Relaxed surfaces of PtAl2 (Fm-3m)

Miller indices refer to the conventional cell with roughly a = 5.9 Å. A slab's termination, or an adsorbate's site, needn't be the most stable one. Unless it was free, the lattice is the bulk crystal's, which may come from another functional.

A (111) slab (6 Al and 3 Pt atoms), relaxed in r2SCAN:
9
Lattice="4.1749 0 0 -2.0874 3.6155 0 0 0 22.7419" pbc="T T F"
Al 2.087 1.205 7.364
Pt 0 0 8.002
Al 0 2.41 8.815
Al 0 0 10.515
Pt 0 2.41 11.371
Al 2.087 1.205 12.227
Al 0 2.41 13.927
Pt 2.087 1.205 14.74
Al 0 0 15.378

A (111) slab with CO added as an adsorbate (18 Al, 1 C, 1 O and 9 Pt atoms), relaxed in r2SCAN with the first 18 atoms held:
29
Lattice="0 7.2311 0 -6.2623 3.6155 0 0 0 22.7419" pbc="T T F"
Al -2.087 1.205 6.114
Al -4.175 4.821 6.114
Al 0 4.821 6.114
Pt 0 0 6.752
Pt -2.087 3.616 6.752
Pt -4.175 7.231 6.752
Al -4.175 2.41 7.565
Al 0 2.41 7.565
Al -2.087 6.026 7.565
Al 0 0 9.265
Al -2.087 3.616 9.265
Al -4.175 7.231 9.265
Pt -4.175 2.41 10.121
Pt 0 2.41 10.121
Pt -2.087 6.026 10.121
Al -2.087 1.205 10.977
Al -4.175 4.821 10.977
Al 0 4.821 10.977
Al -4.175 2.463 12.651
Al -6.217 6 12.651
Al -2.133 6 12.651
Pt -2.088 1.205 13.439
Pt 0 4.821 13.439
Pt -4.175 4.821 13.758
Al -2 3.565 14.035
Al -0.088 7.181 14.035
Al -4.175 7.332 14.035
C -4.173 4.82 15.68
O -4.172 4.819 16.83

A (111) slab with CO added as an adsorbate (18 Al, 1 C, 1 O and 9 Pt atoms), relaxed in r2SCAN with the first 18 atoms held:
29
Lattice="0 7.2311 0 -6.2623 3.6155 0 0 0 22.7419" pbc="T T F"
Al -2.087 1.205 6.114
Al -4.175 4.821 6.114
Al 0 4.821 6.114
Pt 0 0 6.752
Pt -2.087 3.616 6.752
Pt -4.175 7.231 6.752
Al -4.175 2.41 7.565
Al 0 2.41 7.565
Al -2.087 6.026 7.565
Al 0 0 9.265
Al -2.087 3.616 9.265
Al -4.175 7.231 9.265
Pt -4.175 2.41 10.121
Pt 0 2.41 10.121
Pt -2.087 6.026 10.121
Al -2.087 1.205 10.977
Al -4.175 4.821 10.977
Al 0 4.821 10.977
Al -4.191 2.419 12.694
Al 0 2.392 12.693
Al -2.071 6.034 12.694
Pt -2.095 1.209 13.472
Pt -4.167 4.825 13.472
Pt 0 4.81 13.472
Al -2.088 3.615 14.072
Al -4.174 7.23 14.072
Al 0 0.001 14.167
C -6.251 10.8 16.176
O -6.242 10.763 17.313
